Relaxed structures: Im-3m V(100) on Pnma SrZrO3(010)

4 cells of V(100) on 1 of SrZrO3(010), with [010] along [001]; the film is strained by −2.2% and −2.9% in the plane and +2.7% along its normal. The learned potential PET-MAD placed the film on the substrate, for up to three pairs of terminations. DFT then relaxed up to 6 Å on each side of the interface, with the rest of the substrate held and the rest of the film rigid, and the same atoms of each slab alone.

The interface (O30Sr10V32Zr10), relaxed in r2SCAN+rVV10:
82
Lattice="5.782 0 0 0 5.8258 0 0 0 44.8" pbc="T T F"
O 3.272 2.736 6.925
O 5.402 5.648 6.923
Sr 3.007 0.238 7.068
Sr 5.671 3.154 7.073
O 1.163 1.737 8.671
O 1.73 4.651 8.67
Zr 0.014 0.02 8.924
Zr 2.879 2.931 8.925
O 4.058 1.171 9.225
O 4.616 4.085 9.226
O 0.414 0.118 11.021
Sr 5.761 2.729 11.036
O 2.478 3.032 11.021
Sr 2.914 5.641 11.034
O 4.118 1.238 12.746
O 4.555 4.151 12.746
Zr 0 0 13.059
Zr 2.891 2.913 13.059
O 1.227 1.675 13.372
O 1.664 4.588 13.372
Sr 2.855 0.178 15.11
O 3.312 2.806 15.11
Sr 0.036 3.091 15.11
O 5.361 5.718 15.11
O 1.227 1.675 16.848
O 1.664 4.588 16.848
Zr 0 0 17.161
Zr 2.891 2.913 17.161
O 4.118 1.238 17.473
O 4.555 4.151 17.473
O 0.42 0.107 19.211
Sr 5.746 2.735 19.211
O 2.47 3.02 19.211
Sr 2.927 5.648 19.211
O 4.102 1.222 20.968
O 4.572 4.135 20.967
Zr 2.882 2.909 21.259
Zr 0.01 5.822 21.259
O 1.2 1.702 21.578
O 1.692 4.616 21.578
O 3.262 2.821 23.297
O 5.412 5.734 23.298
Sr 2.887 0.16 23.35
Sr 0.005 3.072 23.351
O 1.295 1.621 25.249
O 1.601 4.535 25.25
Zr 5.772 0.027 25.365
Zr 2.904 2.94 25.365
O 4.128 1.263 25.52
O 4.551 4.174 25.519
V 1.358 1.535 27.382
V 1.543 4.453 27.382
V 4.291 1.4 27.46
V 4.391 4.31 27.46
V 2.867 2.905 28.739
V 0.043 5.818 28.735
V 0.006 2.906 28.924
V 2.903 5.82 28.926
V 1.443 1.448 30.376
V 4.338 1.419 30.364
V 4.362 4.333 30.364
V 1.475 4.36 30.376
V 0.012 2.884 31.912
V 2.9 2.877 31.939
V 0.024 5.79 31.94
V 2.913 5.797 31.913
V 1.464 1.422 33.415
V 4.355 1.422 33.415
V 1.464 4.335 33.415
V 4.355 4.335 33.415
V 0.017 2.877 34.975
V 2.908 2.877 34.975
V 0.017 5.79 34.975
V 2.908 5.79 34.975
V 1.462 1.417 36.498
V 4.353 1.417 36.498
V 1.462 4.33 36.498
V 4.353 4.33 36.498
V 0.012 2.87 37.894
V 2.903 2.87 37.894
V 0.012 5.783 37.894
V 2.903 5.783 37.894

The strained slab of Im-3m V(100) alone (V32), relaxed in r2SCAN+rVV10:
32
Lattice="5.782 0 0 0 5.8258 0 0 0 24" pbc="T T F"
V 1.47 1.442 6.835
V 4.361 1.442 6.835
V 1.47 4.354 6.835
V 4.361 4.354 6.835
V 0.027 2.901 8.186
V 2.918 2.901 8.186
V 0.027 5.814 8.186
V 2.918 5.814 8.186
V 1.474 1.447 9.692
V 4.365 1.447 9.692
V 1.474 4.36 9.692
V 4.365 4.36 9.692
V 0.03 2.905 11.256
V 2.921 2.905 11.256
V 0.03 5.818 11.256
V 2.921 5.818 11.256
V 1.476 1.449 12.743
V 4.367 1.449 12.743
V 1.476 4.362 12.743
V 4.367 4.362 12.743
V 0.029 2.904 14.303
V 2.92 2.904 14.303
V 0.029 5.817 14.303
V 2.92 5.817 14.303
V 1.474 1.444 15.826
V 4.365 1.444 15.826
V 1.474 4.357 15.826
V 4.365 4.357 15.826
V 0.024 2.897 17.222
V 2.915 2.897 17.222
V 0.024 5.81 17.222
V 2.915 5.81 17.222

The interface (O30Sr10V32Zr10), relaxed in r2SCAN+rVV10:
82
Lattice="5.782 0 0 0 5.8258 0 0 0 44.8" pbc="T T F"
O 4.189 1.306 6.709
O 4.484 4.22 6.704
Zr 5.714 0.023 6.981
Zr 2.957 2.938 6.981
O 1.35 1.535 7.204
O 1.542 4.449 7.206
Sr 2.829 0.134 8.825
Sr 0.061 3.045 8.823
O 3.302 2.832 8.935
O 5.373 5.742 8.935
O 1.225 1.672 10.661
O 1.665 4.585 10.663
Zr 2.884 2.901 10.993
Zr 0.005 5.813 10.993
O 4.118 1.238 11.292
O 4.555 4.151 11.292
O 0.42 0.107 13.03
Sr 5.746 2.735 13.03
O 2.47 3.02 13.03
Sr 2.927 5.648 13.03
O 4.118 1.238 14.768
O 4.555 4.151 14.768
Zr 0 0 15.081
Zr 2.891 2.913 15.081
O 1.227 1.675 15.393
O 1.664 4.588 15.393
Sr 2.855 0.178 17.131
O 3.312 2.806 17.131
Sr 0.036 3.091 17.131
O 5.361 5.718 17.131
O 1.227 1.675 18.869
O 1.664 4.588 18.869
Zr 0 0 19.182
Zr 2.891 2.913 19.182
O 4.118 1.238 19.495
O 4.555 4.151 19.495
O 0.406 0.098 21.228
Sr 5.755 2.735 21.219
O 2.488 3.007 21.229
Sr 2.922 5.646 21.22
O 4.122 1.229 23.017
O 4.556 4.143 23.01
Zr 0.025 0 23.292
Zr 2.873 2.912 23.295
O 1.214 1.681 23.516
O 1.682 4.594 23.509
Sr 2.982 0.165 25.131
Sr 5.703 3.091 25.139
O 3.195 2.781 25.371
O 5.484 5.674 25.366
V 2.96 2.822 27.332
V 5.729 5.746 27.322
V 0.246 2.579 27.866
V 2.627 5.598 27.867
V 4.368 4.256 28.914
V 4.307 1.34 28.957
V 1.415 4.231 29.129
V 1.481 1.316 29.187
V 0.012 2.816 30.57
V 2.946 2.814 30.613
V 2.89 5.724 30.576
V 5.732 5.706 30.615
V 4.333 1.36 32.121
V 1.444 4.271 32.146
V 4.345 4.274 32.118
V 1.453 1.362 32.155
V 0.002 2.821 33.631
V 2.893 2.821 33.631
V 0.002 5.734 33.631
V 2.893 5.734 33.631
V 1.446 1.364 35.191
V 4.337 1.364 35.191
V 1.446 4.277 35.191
V 4.337 4.277 35.191
V 0.001 2.817 36.714
V 2.892 2.817 36.714
V 0.001 5.73 36.714
V 2.892 5.73 36.714
V 1.442 1.357 38.11
V 4.333 1.357 38.11
V 1.442 4.27 38.11
V 4.333 4.27 38.11
